Relaxed structures from a DFT study of interstitial F in amorphous In-Ga-Zn oxide (In:Ga:Zn = 2:1:1)

They can include metastable forms and reference structures, such as a clean host or a free molecule. Learned potentials proposed many of the starting structures, and made any amorphous part.

A periodic cell (FGa18In36O99Zn18, charge -1), relaxed in r2SCAN:
172
Lattice="12.999 0 0 0 12.999 0 0 0 12.999" pbc="T T T"
Zn 0.881 1.126 0.044
O 5.498 9.984 0.095
In 6.572 0.431 0.196
O 9.523 9.44 0.282
O 7.834 11.693 0.36
In 10.182 4.791 0.536
O 0.772 10.273 0.544
In 3.468 2.58 0.627
O 8.145 5.005 0.694
In 0.551 4.748 0.823
In 10.527 1.298 0.855
In 6.49 3.696 0.862
In 2.409 11.786 0.928
O 10.742 12.212 0.895
O 4.524 4.377 1.075
In 0.184 8.226 1.104
O 5.369 1.679 1.322
O 11.754 3.508 1.473
Ga 7.879 6.671 1.631
O 8.451 0.928 1.663
O 12.481 6.333 1.685
Zn 3.853 8.026 1.747
O 0.728 12.902 1.674
Zn 5.482 10.775 1.818
In 12.331 11.242 1.804
O 9.749 6.659 2.05
O 1.995 7.805 2.066
Ga 8.401 12.067 2.115
In 9.782 8.955 2.271
O 7.657 8.665 2.366
O 11.855 9.233 2.365
O 3.882 11.909 2.369
O 2.921 2.012 2.73
O 1.67 4.82 2.756
O 6.68 11.914 2.791
Zn 4.644 0.798 2.933
O 10.989 1.308 2.943
O 7.279 3.694 2.853
O 6.532 6.415 2.916
O 4.863 9.159 2.967
O 9.589 11.065 3.085
Zn 1.374 0.771 3.245
Ga 11.82 2.933 3.229
Ga 1.731 6.588 3.423
In 8.019 1.912 3.491
In 11.332 6.304 3.453
Ga 6.337 8.206 3.635
Ga 2.122 3.364 3.763
Zn 3.781 10.684 3.941
O 12.573 11.345 3.969
O 0.443 2.427 4.052
O 11.141 4.35 4.114
Ga 6.985 5.022 4.079
O 6.045 1.305 4.258
O 0.153 6.903 4.316
In 10.784 12.661 4.274
O 10.044 8.571 4.405
O 3.227 6.818 4.452
O 8.657 0.158 4.562
O 2.139 12.885 4.708
Zn 11.705 9.667 4.758
O 2.473 9.721 4.913
Zn 9.032 10.26 4.897
In 6.674 12.259 4.937
O 9.079 2.803 5.104
O 5.649 4.518 5.242
O 8.264 5.759 5.231
O 7.207 10.201 5.242
O 4.692 11.869 5.17
O 2.895 3.636 5.37
Zn 3.872 5.306 5.438
O 5.934 7.814 5.399
In 1.147 11.228 5.504
Zn 5.525 2.622 5.603
Zn 9.3 7.42 5.821
O 10.483 11.121 5.784
O 11.663 0.536 5.934
O 10.946 6.379 5.873
Zn 12.899 2 5.999
In 10.122 4.39 6.001
In 3.654 8.263 5.971
Ga 3.488 12.979 5.989
Ga 12.672 7.055 6.093
O 12.622 8.87 6.267
In 8.662 1.307 6.423
Zn 6.809 6.388 6.514
O 4.301 1.459 6.746
Ga 6.696 9.338 6.789
O 7.214 12.766 6.974
O 1.308 1.454 7.133
O 6.965 2.399 7.067
Zn 2.692 2.721 7.11
O 11.836 3.325 7.125
O 2.656 11.824 7.15
O 0.728 6.075 7.177
O 3.77 6.352 7.154
O 8.045 8.018 7.22
Ga 11.268 12.116 7.213
O 4.942 9.304 7.318
O 0.036 11.459 7.298
O 9.913 0.506 7.849
O 9.014 4.397 7.772
O 2.34 8.817 7.778
Zn 0.523 9.57 7.831
O 6.346 5.379 8.032
Ga 7.256 3.799 8.223
In 5.798 0.931 8.302
Zn 11.353 1.878 8.421
O 7.313 10.291 8.431
In 12.947 4.662 8.487
In 2.228 6.873 8.526
In 3.651 10.459 8.498
O 10.366 10.961 8.537
In 8.542 12.028 8.539
In 1.292 12.91 8.543
O 2.533 4.032 8.564
In 4.459 4.849 8.616
O 5.405 2.954 9.086
O 4.834 12.189 9.119
O 11.186 5.495 9.236
O 12.292 0.338 9.251
In 8.353 8.679 9.341
Ga 9.608 4.53 9.55
O 12.966 9.385 9.624
O 7.41 0.338 9.742
O 2.546 1.092 9.828
Ga 11.258 9.94 9.772
O 2.157 11.311 9.76
O 10.394 2.791 9.876
O 0.798 6.281 9.897
Zn 5.269 7.658 9.936
O 0.24 3.242 9.991
O 7.894 3.612 9.969
O 3.903 6.333 10.039
O 10.277 8.408 10.027
O 7.097 7.316 10.207
O 4.864 9.527 10.315
In 6.27 11.257 10.395
In 2.221 3.011 10.46
In 8.674 1.843 10.89
Zn 5.862 3.253 10.938
In 11.346 6.754 10.872
O 8.038 10.252 11.002
In 3.455 12.66 11.002
Ga 11.753 12.9 10.955
O 9.358 5.68 11.14
O 9.85 0.111 11.215
O 2.366 8.543 11.222
In 1.049 10.213 11.282
O 11.535 11.028 11.257
In 11.774 3.139 11.436
Ga 1.359 7.04 11.465
O 3.886 3.441 11.579
Ga 7.596 6.105 11.588
F 0.671 12.376 11.623
O 6.115 5.027 11.803
O 5.409 12.572 11.759
Ga 4.033 9.235 12.024
O 12.752 7.85 12.058
O 7.011 2.246 12.23
O 11.852 5.071 12.247
O 3.066 10.852 12.228
O 12.113 1.244 12.268
In 4.093 5.571 12.348
In 9.661 11.261 12.266
O 9.875 2.83 12.586
O 1.978 5.782 12.615
O 2.815 0.628 12.871
O 1.41 3.009 12.982
O 7.468 7.339 12.961
O 4.318 7.597 12.954
In 7.444 9.373 12.951

A periodic cell (FGa18In36O99Zn18, charge -1), relaxed in HSE06:
172
Lattice="12.999 0 0 0 12.999 0 0 0 12.999" pbc="T T T"
Zn 0.882 1.127 0.069
O 1.41 2.999 0.127
O 5.504 9.965 0.101
In 6.56 0.439 0.166
O 9.473 9.472 0.31
O 7.816 11.732 0.363
O 0.784 10.27 0.525
In 3.463 2.574 0.625
In 10.17 4.736 0.551
O 8.157 4.997 0.726
In 10.519 1.266 0.849
In 0.561 4.759 0.838
In 6.496 3.697 0.867
In 2.412 11.783 0.911
O 10.771 12.203 0.886
O 4.536 4.359 1.044
In 0.189 8.228 1.075
O 5.364 1.665 1.3
O 11.74 3.546 1.501
Ga 7.903 6.674 1.644
O 8.464 0.934 1.687
O 12.518 6.342 1.685
Zn 3.84 8.015 1.728
O 0.747 12.871 1.687
Zn 5.482 10.759 1.827
In 12.343 11.226 1.802
O 9.766 6.664 2.079
O 1.984 7.813 2.064
Ga 8.375 12.08 2.122
In 9.783 8.96 2.283
O 11.838 9.235 2.276
O 7.668 8.636 2.395
O 3.871 11.888 2.353
O 2.939 2.012 2.738
O 1.678 4.839 2.771
O 6.67 11.907 2.806
Zn 4.659 0.787 2.92
O 11.017 1.291 2.926
O 7.267 3.678 2.856
O 6.534 6.395 2.905
O 4.858 9.139 2.956
O 9.581 11.087 3.074
Zn 1.398 0.775 3.242
Ga 11.826 2.918 3.229
In 11.361 6.254 3.424
Ga 1.718 6.607 3.427
In 8.02 1.911 3.497
Ga 6.32 8.174 3.62
Ga 2.125 3.368 3.747
Zn 3.782 10.68 3.938
O 0.452 2.428 4.045
O 12.554 11.31 3.98
O 11.159 4.33 4.132
Ga 6.981 5.011 4.076
O 6.057 1.304 4.253
O 0.134 6.902 4.317
In 10.784 12.661 4.267
O 10.031 8.616 4.42
O 3.202 6.839 4.472
O 8.658 0.164 4.568
O 2.129 12.889 4.725
O 2.478 9.739 4.94
Zn 11.663 9.693 4.868
Zn 9.009 10.29 4.869
In 6.666 12.273 4.943
O 9.08 2.801 5.104
O 4.688 11.887 5.149
O 5.644 4.514 5.231
O 8.252 5.754 5.226
O 2.901 3.64 5.348
O 7.202 10.243 5.278
Zn 3.87 5.313 5.42
O 5.936 7.828 5.391
In 1.144 11.239 5.497
Zn 5.531 2.616 5.6
Zn 9.295 7.416 5.795
O 10.46 11.147 5.793
O 11.668 0.533 5.92
O 10.932 6.363 5.867
Zn 12.901 2.001 6.007
In 10.123 4.383 6
In 3.652 8.272 5.978
Ga 3.488 12.969 5.994
Ga 12.653 7.032 6.093
O 12.605 8.835 6.317
In 8.658 1.308 6.415
Zn 6.817 6.4 6.512
O 4.312 1.445 6.742
Ga 6.696 9.346 6.791
O 7.215 12.78 6.971
O 6.973 2.398 7.068
Zn 2.699 2.71 7.068
O 11.837 3.328 7.146
O 3.791 6.354 7.145
O 1.303 1.457 7.153
O 0.712 6.046 7.169
O 8.04 8.028 7.218
O 2.654 11.825 7.155
Ga 11.27 12.127 7.208
O 4.941 9.311 7.314
O 0.036 11.455 7.283
O 9.91 0.517 7.832
O 9.033 4.383 7.775
O 2.351 8.803 7.792
Zn 0.534 9.562 7.85
O 6.369 5.367 8.022
Ga 7.275 3.791 8.22
In 5.812 0.933 8.301
Zn 11.34 1.876 8.429
O 7.324 10.296 8.436
O 2.596 4.021 8.523
In 12.915 4.681 8.508
In 2.241 6.842 8.482
In 3.657 10.47 8.487
O 10.364 10.983 8.536
In 8.54 12.034 8.512
In 1.287 12.903 8.542
In 4.493 4.856 8.607
O 5.417 2.95 9.091
O 4.852 12.189 9.102
O 12.293 0.342 9.265
O 11.181 5.514 9.271
In 8.349 8.687 9.335
Ga 9.612 4.527 9.553
O 12.96 9.445 9.647
O 7.429 0.332 9.73
O 2.544 1.069 9.824
Ga 11.242 9.959 9.781
O 2.178 11.317 9.755
O 10.416 2.805 9.899
O 0.844 6.276 9.859
Zn 5.256 7.673 9.925
O 0.281 3.296 10.026
O 7.912 3.591 9.96
O 3.919 6.323 10.018
O 10.265 8.422 10.022
O 7.087 7.347 10.212
O 4.857 9.537 10.313
In 2.271 3.003 10.366
In 6.273 11.26 10.378
In 8.683 1.849 10.899
Zn 5.862 3.258 10.942
In 11.277 6.756 10.915
O 8.019 10.258 11.011
In 3.462 12.656 10.997
Ga 11.741 12.903 10.968
O 9.325 5.69 11.119
O 9.846 0.146 11.272
O 2.352 8.539 11.259
In 1.085 10.22 11.274
O 11.468 11.046 11.258
In 11.794 3.139 11.445
Ga 1.346 7.025 11.439
O 3.858 3.437 11.572
Ga 7.576 6.126 11.577
F 0.643 12.351 11.612
O 5.412 12.573 11.732
O 6.113 5.034 11.798
O 12.732 7.8 12.046
Ga 4.036 9.231 12.02
O 7.019 2.254 12.234
O 3.081 10.855 12.223
O 12.129 1.255 12.27
O 11.81 5.058 12.26
In 4.082 5.56 12.338
In 9.637 11.277 12.287
O 9.886 2.807 12.601
O 1.971 5.774 12.594
O 2.809 0.621 12.856
O 4.319 7.585 12.936
In 7.434 9.36 12.929
O 7.494 7.333 12.971
